Relaxed structures: P63/mmc Cd(0001) on Pnma MoGe2(100)

12 cells of Cd(0001) on 3 of MoGe2(100), with [1-210] along [001]; the film is strained by +0.3% and −4.3% in the plane and +4.5% along its normal. The learned potential PET-MAD placed the film on the substrate, for up to three pairs of terminations. DFT then relaxed up to 6 Å on each side of the interface, with the rest of the substrate held and the rest of the film rigid, and the same atoms of each slab alone.

The interface (Cd60Ge48Mo24), relaxed in r2SCAN+rVV10:
132
Lattice="0 8.5604 0 -10.3538 0 0 0 0 38.4" pbc="T T F"
Ge -9.487 7.589 6.509
Ge -6.036 7.589 6.509
Ge -2.584 7.589 6.509
Ge -9.495 3.915 6.789
Ge -6.044 3.915 6.789
Ge -2.593 3.915 6.789
Mo -7.768 5.75 7.55
Mo -4.317 5.75 7.55
Mo -0.866 5.75 7.55
Mo -9.491 1.462 7.635
Mo -6.039 1.462 7.635
Mo -2.588 1.462 7.635
Ge -7.763 8.208 8.258
Ge -4.311 8.208 8.258
Ge -0.86 8.208 8.258
Ge -7.765 3.132 8.685
Ge -4.314 3.132 8.685
Ge -0.863 3.132 8.685
Ge -9.492 5.39 9.468
Ge -6.04 5.39 9.468
Ge -2.589 5.39 9.468
Ge -9.489 0.339 9.963
Ge -6.038 0.339 9.963
Ge -2.587 0.339 9.963
Mo -9.492 2.801 10.714
Mo -6.04 2.801 10.714
Mo -2.589 2.801 10.714
Mo -7.765 7.077 10.688
Mo -4.314 7.077 10.688
Mo -0.862 7.077 10.688
Ge -7.766 4.621 11.406
Ge -4.314 4.621 11.406
Ge -0.863 4.621 11.406
Ge -7.765 1.124 11.85
Ge -4.314 1.124 11.85
Ge -0.863 1.124 11.85
Ge -9.491 7.437 12.652
Ge -6.04 7.437 12.652
Ge -2.588 7.437 12.652
Ge -9.492 3.945 13.123
Ge -6.04 3.946 13.124
Ge -2.589 3.945 13.124
Mo -9.493 1.469 13.835
Mo -6.04 1.472 13.834
Mo -2.588 1.469 13.836
Mo -7.767 5.756 13.842
Mo -4.313 5.756 13.843
Mo -0.863 5.754 13.846
Ge -7.765 8.212 14.557
Ge -4.316 8.212 14.559
Ge -0.864 8.206 14.567
Ge -7.77 3.163 14.993
Ge -4.312 3.164 14.994
Ge -0.864 3.163 14.995
Ge -9.495 5.398 15.874
Ge -6.041 5.394 15.869
Ge -2.587 5.399 15.875
Ge -9.49 0.33 16.285
Ge -6.041 0.332 16.285
Ge -2.591 0.328 16.287
Mo -9.497 2.838 16.939
Mo -6.042 2.839 16.935
Mo -2.584 2.838 16.94
Mo -7.77 7.082 16.953
Mo -4.316 7.082 16.959
Mo -0.863 7.086 16.991
Ge -0.861 4.569 17.85
Ge -7.773 4.565 17.862
Ge -4.314 4.563 17.863
Ge -0.862 1.153 18.035
Ge -7.774 1.16 18.05
Ge -4.309 1.163 18.05
Cd -6.05 7.059 19.246
Cd -9.388 7.083 19.282
Cd -2.698 7.058 19.287
Cd -6.031 2.943 19.809
Cd -9.502 2.934 19.892
Cd -2.6 2.965 19.878
Cd -0.914 0.472 20.746
Cd -0.858 5.284 20.737
Cd -7.626 0.631 20.811
Cd -4.454 0.607 20.793
Cd -7.669 5.11 20.838
Cd -4.436 5.123 20.843
Cd -9.021 7.183 22.386
Cd -3.203 7.177 22.467
Cd -0.908 2.892 22.561
Cd -6.107 2.897 22.849
Cd -6.102 0 23.474
Cd -8.72 1.457 23.527
Cd -3.465 1.462 23.541
Cd -6.101 5.789 23.503
Cd -8.716 4.331 23.562
Cd -3.459 4.326 23.579
Cd -0.909 0.066 23.721
Cd -0.908 5.719 23.724
Cd -9.542 0.045 26.298
Cd -4.365 0.045 26.298
Cd -6.954 1.472 26.298
Cd -1.777 1.472 26.298
Cd -9.542 2.899 26.298
Cd -4.365 2.899 26.298
Cd -6.954 4.325 26.298
Cd -1.777 4.325 26.298
Cd -9.542 5.752 26.298
Cd -4.365 5.752 26.298
Cd -6.954 7.179 26.298
Cd -1.777 7.179 26.298
Cd -6.13 0.05 29.158
Cd -0.953 0.05 29.158
Cd -8.718 1.477 29.158
Cd -3.541 1.477 29.158
Cd -6.13 2.904 29.158
Cd -0.953 2.904 29.158
Cd -8.718 4.33 29.158
Cd -3.541 4.33 29.158
Cd -6.13 5.757 29.158
Cd -0.953 5.757 29.158
Cd -8.718 7.184 29.158
Cd -3.541 7.184 29.158
Cd -9.544 0.055 32.055
Cd -4.368 0.055 32.055
Cd -6.956 1.482 32.055
Cd -1.779 1.482 32.055
Cd -9.544 2.909 32.055
Cd -4.368 2.909 32.055
Cd -6.956 4.335 32.055
Cd -1.779 4.335 32.055
Cd -9.544 5.762 32.055
Cd -4.368 5.762 32.055
Cd -6.956 7.189 32.055
Cd -1.779 7.189 32.055

The strained slab of P63/mmc Cd(0001) alone (Cd60), relaxed in r2SCAN+rVV10:
60
Lattice="0 8.5604 0 -10.3538 0 0 0 0 25.6" pbc="T T F"
Cd -9.554 0.036 7.047
Cd -4.377 0.036 7.047
Cd -6.965 1.462 7.047
Cd -1.788 1.462 7.047
Cd -9.554 2.889 7.047
Cd -4.377 2.889 7.047
Cd -6.965 4.316 7.047
Cd -1.788 4.316 7.047
Cd -9.554 5.743 7.047
Cd -4.377 5.743 7.047
Cd -6.965 7.169 7.047
Cd -1.788 7.169 7.047
Cd -6.139 0.034 9.945
Cd -0.962 0.034 9.945
Cd -8.727 1.461 9.945
Cd -3.55 1.461 9.945
Cd -6.139 2.887 9.945
Cd -0.962 2.887 9.945
Cd -8.727 4.314 9.945
Cd -3.55 4.314 9.945
Cd -6.139 5.741 9.945
Cd -0.962 5.741 9.945
Cd -8.727 7.168 9.945
Cd -3.55 7.168 9.945
Cd -9.552 0.028 12.796
Cd -4.375 0.028 12.796
Cd -6.963 1.455 12.796
Cd -1.786 1.455 12.796
Cd -9.552 2.882 12.796
Cd -4.375 2.882 12.796
Cd -6.963 4.309 12.796
Cd -1.786 4.309 12.796
Cd -9.552 5.735 12.796
Cd -4.375 5.735 12.796
Cd -6.963 7.162 12.796
Cd -1.786 7.162 12.796
Cd -6.139 0.033 15.656
Cd -0.963 0.033 15.656
Cd -8.728 1.46 15.656
Cd -3.551 1.46 15.656
Cd -6.139 2.887 15.656
Cd -0.963 2.887 15.656
Cd -8.728 4.314 15.656
Cd -3.551 4.314 15.656
Cd -6.139 5.74 15.656
Cd -0.963 5.74 15.656
Cd -8.728 7.167 15.656
Cd -3.551 7.167 15.656
Cd -9.554 0.038 18.553
Cd -4.377 0.038 18.553
Cd -6.966 1.465 18.553
Cd -1.789 1.465 18.553
Cd -9.554 2.892 18.553
Cd -4.377 2.892 18.553
Cd -6.966 4.318 18.553
Cd -1.789 4.318 18.553
Cd -9.554 5.745 18.553
Cd -4.377 5.745 18.553
Cd -6.966 7.172 18.553
Cd -1.789 7.172 18.553
